Relaxed structures: amorphous SiO2/HfO2 with an oxide layer of 50% Eu and 50% Gd

Each slab has the added oxide between SiO2 below and HfO2 above. Learned potentials melted, quenched and relaxed it. DFT then relaxed only its middle, for up to 12 steps.

A slab (Eu4Gd4Hf24O108Si24), relaxed in r2SCAN:
164
Lattice="10.5 0 0 0 10.5 0 0 0 29" pbc="T T F"
O 7.371 4.934 5.122
O 4.651 5.591 5.095
O 2.756 3.813 5.331
O 6.246 7.569 5.309
O 1.428 1.684 5.37
O 9.384 2.866 5.364
O 9.777 0.232 5.634
Si 6.162 5.963 5.612
O 4.251 1.66 5.796
Si 10.389 1.69 5.938
Si 3.29 5.213 5.913
O 2.093 6.323 5.925
O 6.211 10.37 5.935
Si 2.782 2.344 6.019
O 6.855 2.518 5.974
Si 8.045 3.649 5.951
O 8.3 8.687 6.082
O 0.492 8.458 6.272
Si 6.706 8.83 6.255
Si 5.757 1.38 6.41
Si 9.676 9.382 6.518
Si 1.117 7.121 6.964
O 6.214 5.723 7.217
O 8.59 4.231 7.391
O 3.717 4.89 7.443
O 10.267 6.33 7.45
O 10.495 1.789 7.57
O 2.528 2.356 7.637
O 6.161 8.542 7.752
O 5.701 1.542 8.022
O 9.468 9.701 8.088
Si 9.78 4.975 8.216
Si 5.046 5.304 8.249
O 2.06 7.514 8.235
O 0.676 4.146 8.255
Si 1.121 2.605 8.411
O 5.484 4.029 9.148
O 4.745 6.663 9.113
Si 5.981 7.761 9.12
Si 5.443 2.392 9.377
O 7.178 6.676 9.364
Si 9.816 9.401 9.647
O 9.337 5.38 9.732
Si 1.954 7.893 9.83
O 1.375 2.137 9.938
O 0.878 9.113 9.867
O 4.026 2.006 10.055
O 5.976 8.934 10.161
O 9.057 8.099 10.276
O 6.628 2.039 10.389
Si 8.438 6.58 10.35
O 1.502 6.548 10.641
O 9.262 0.057 10.662
O 2.756 4.195 10.69
O 3.197 8.481 10.726
Si 2.716 2.573 10.8
Si 2.318 5.471 11.579
O 3.803 6.227 11.847
Gd 7.146 9.221 11.843
O 7.879 6.455 11.857
Si 6.809 2.029 12.028
Si 9.455 0.793 12.137
Si 3.797 7.883 12.126
O 8.455 2.036 12.184
O 2.721 2.125 12.347
Gd 5.934 5.496 12.358
O 0.423 1.201 12.474
O 5.343 8.183 12.533
O 6.328 0.582 12.553
O 6.2 3.408 12.596
O 1.661 5.128 12.96
O 8.989 10.051 13.174
Si 1.678 1.532 13.468
O 3.038 8.139 13.508
O 2.121 0.225 14.238
O 5.548 6.309 14.332
O 1.203 2.624 14.586
Gd 5.183 8.606 14.822
Si 8.703 10.233 14.843
O 8.577 1.305 15.104
Eu 1.648 4.818 15.134
Eu 1.572 8.762 15.091
O 7.386 9.334 15.205
O 0.448 6.738 15.25
O 10.071 9.768 15.641
Eu 10.295 1.838 16.238
Hf 5.436 5.671 16.183
Eu 9.067 6.149 16.165
O 3.516 8.989 16.185
O 3.661 4.69 16.279
O 10.327 4.235 16.37
O 7.12 4.715 16.364
O 5.823 7.56 16.751
O 9.002 7.913 17.773
Gd 7.073 9.308 17.819
O 1.584 0.189 17.924
O 1.603 8.153 17.948
O 8.945 0.16 17.982
O 8.83 2.815 18.017
O 1.72 2.868 17.954
O 5.305 2.861 18.025
O 5.122 10.451 18.018
O 1.745 5.376 18.129
Hf 3.304 9.455 18.105
O 5.283 5.319 18.234
O 8.836 5.351 18.247
Hf 3.497 4.043 18.329
Hf 7.074 3.977 18.378
Hf 10.47 9.302 18.383
Hf 0.065 4.102 18.476
O 3.713 7.836 19.296
Hf 5.28 1.386 19.494
Hf 1.781 6.767 19.528
O 6.954 7.808 19.483
Hf 8.739 1.414 19.582
Hf 1.761 1.481 19.565
Hf 8.76 6.792 19.613
O 3.507 2.563 19.742
Hf 5.315 6.68 19.667
O 0.029 2.584 19.846
O 7.029 2.552 19.806
O 10.486 7.893 19.866
O 0.028 0.049 20.035
O 3.392 0.057 19.967
O 7.041 0.081 19.951
O 7.045 5.305 20.048
O 3.488 5.356 20.025
O 0.067 5.399 20.067
O 1.766 1.244 21.681
O 5.261 1.242 21.675
O 8.77 1.246 21.674
O 1.767 6.493 21.678
O 5.264 6.494 21.678
O 8.768 6.496 21.675
O 1.765 3.971 21.871
O 5.262 3.972 21.867
O 8.764 3.974 21.868
O 1.767 9.219 21.869
O 5.263 9.222 21.874
O 8.767 9.226 21.87
Hf 0.014 5.09 22.161
Hf 3.513 5.091 22.163
Hf 7.013 5.091 22.161
Hf 0.018 10.342 22.162
Hf 3.514 10.34 22.167
Hf 7.015 10.339 22.161
Hf 1.764 2.506 23.263
Hf 5.263 2.505 23.257
Hf 8.764 2.504 23.256
Hf 1.765 7.755 23.261
Hf 5.264 7.754 23.262
Hf 8.766 7.757 23.258
O 0.015 1.216 23.633
O 3.516 1.217 23.636
O 7.016 1.216 23.627
O 0.015 6.467 23.63
O 3.514 6.466 23.633
O 7.016 6.466 23.63
O 0.012 3.657 23.687
O 3.514 3.658 23.689
O 7.011 3.655 23.683
O 0.015 8.909 23.687
O 3.513 8.907 23.694
O 7.015 8.907 23.686

A slab (Eu4Gd4Hf24O108Si24), relaxed in r2SCAN:
164
Lattice="10.5 0 0 0 10.5 0 0 0 30" pbc="T T F"
O 0.847 8.879 5.454
O 0.932 1.259 5.67
O 0.265 6.257 5.781
O 2.784 7.264 5.796
Si 1.23 7.497 6.224
Si 0.783 10.255 6.305
O 1.045 3.868 6.375
O 8.918 4.305 6.443
O 5.348 8.243 6.406
O 4.71 5.647 6.534
Si 10.377 4.962 6.688
Si 4.135 7.156 6.653
Si 1.398 2.364 6.799
O 9.794 10.191 6.902
O 8.168 1.87 7.025
O 2.973 2.084 7.1
O 4.761 0.127 7.191
O 6.418 3.913 7.221
O 2.071 10.156 7.323
Si 7.937 3.423 7.398
O 7.31 9.97 7.406
Si 5.804 9.42 7.475
Si 8.584 0.428 7.649
Si 3.33 0.616 7.73
Si 5.347 4.935 7.85
O 1.03 7.616 7.854
O 0.608 2.029 8.18
O 10.328 5.417 8.25
O 3.703 7.353 8.212
O 4.253 4.157 8.759
O 5.888 6.121 8.872
O 8.192 3.64 8.972
Si 0.256 6.779 9.019
O 5.713 8.797 8.978
O 9.165 0.664 9.17
O 3.46 0.611 9.337
Si 4.938 7.411 9.269
Si 10.456 1.561 9.596
O 9.416 7.411 9.738
O 1.26 6.407 10.243
O 2.534 2.881 10.274
Si 3.893 3.776 10.296
O 1.06 0.753 10.54
Si 2.626 1.275 10.549
O 10.098 2.844 10.496
Si 8.714 3.68 10.473
O 4.439 7.531 10.775
O 8.909 5.173 10.995
O 4.931 2.835 11.112
O 3.709 5.085 11.201
Si 8.956 6.774 11.189
O 7.63 2.934 11.381
O 7.523 7.204 11.791
Si 1.12 6.31 11.873
Si 3.961 6.506 11.915
O 3.378 0.945 11.952
O 10.216 7.121 12.212
O 8.807 0.73 12.407
Si 4.686 1.871 12.421
O 0.878 4.812 12.398
Si 7.612 1.786 12.53
O 2.5 6.945 12.501
O 6.125 1.085 12.566
O 5.168 6.438 13.005
Si 6.762 6.878 13.221
Gd 0.316 0.507 13.354
O 1.095 2.512 13.786
O 4.398 2.552 13.822
O 7.418 5.494 13.819
O 7.606 2.731 13.942
Si 0.839 4.136 13.896
O 6.89 8.106 14.159
O 9.737 4.263 14.405
O 1.534 9.523 14.435
Si 8.115 4.236 14.529
O 2.046 4.824 14.703
O 9.78 0.382 15.261
Eu 2.628 2.405 15.557
O 4.353 0.439 15.661
Gd 5.778 2.455 15.669
O 4.396 8.075 15.77
Gd 6.214 9.348 15.841
Eu 3.559 5.968 15.889
Hf 2.898 9.453 15.886
O 7.685 3.958 16.079
Eu 10.188 8.971 16.201
O 4.249 3.851 16.277
O 7.173 0.787 16.531
Eu 9.577 2.291 16.466
O 0.886 3.412 16.452
O 1.69 7.799 16.545
O 1.681 0.461 16.629
O 8.016 8.312 16.956
O 3.057 5.965 18.109
O 2.976 2.208 18.227
O 3.067 9.363 18.221
O 5.725 2.458 18.271
O 5.761 5.859 18.286
O 0.365 9.316 18.32
O 5.967 9.379 18.322
O 0.286 2.023 18.435
O 8.242 2.482 18.378
Gd 1.677 4.086 18.433
O 8.254 5.759 18.373
O 0.435 6.031 18.406
Hf 6.918 0.806 18.533
Hf 7.096 7.46 18.545
Hf 1.809 7.561 18.591
Hf 1.832 0.586 18.653
Hf 7.069 4.167 18.73
O 8.522 0.386 19.705
Hf 4.323 2.375 19.824
Hf 4.389 5.852 19.818
Hf 4.47 9.335 19.834
Hf 9.651 5.846 19.89
O 8.546 7.741 19.892
Hf 9.587 2.347 19.957
O 3.333 4.126 20.023
O 3.307 7.61 20.039
Hf 9.772 9.331 19.996
O 3.306 0.553 20.115
O 8.46 4.109 20.208
O 5.793 0.656 20.288
O 0.431 4.045 20.311
O 5.823 4.125 20.309
O 5.827 7.604 20.294
O 0.55 0.516 20.4
O 0.575 7.644 20.374
O 9.893 2.349 21.992
O 4.646 2.351 21.995
O 4.641 5.843 21.997
O 9.89 5.843 21.999
O 4.644 9.342 21.998
O 9.892 9.34 21.997
O 1.918 2.345 22.192
O 7.17 2.344 22.187
O 1.916 5.844 22.201
O 7.167 5.843 22.194
O 1.918 9.342 22.195
O 7.168 9.343 22.192
Hf 0.806 0.594 22.479
Hf 6.056 0.594 22.481
Hf 0.803 4.094 22.484
Hf 6.052 4.093 22.48
Hf 0.803 7.593 22.487
Hf 6.053 7.591 22.481
Hf 3.39 2.344 23.579
Hf 8.64 2.344 23.576
Hf 3.389 5.842 23.584
Hf 8.638 5.842 23.582
Hf 3.389 9.342 23.582
Hf 8.638 9.342 23.58
O 9.932 0.596 23.946
O 2.243 0.595 24.005
O 4.684 0.596 23.951
O 7.493 0.595 24.005
O 2.241 4.092 24.011
O 4.681 4.093 23.954
O 7.491 4.092 24.005
O 9.932 4.092 23.956
O 2.24 7.595 24.015
O 4.681 7.593 23.952
O 7.49 7.594 24.008
O 9.93 7.593 23.957
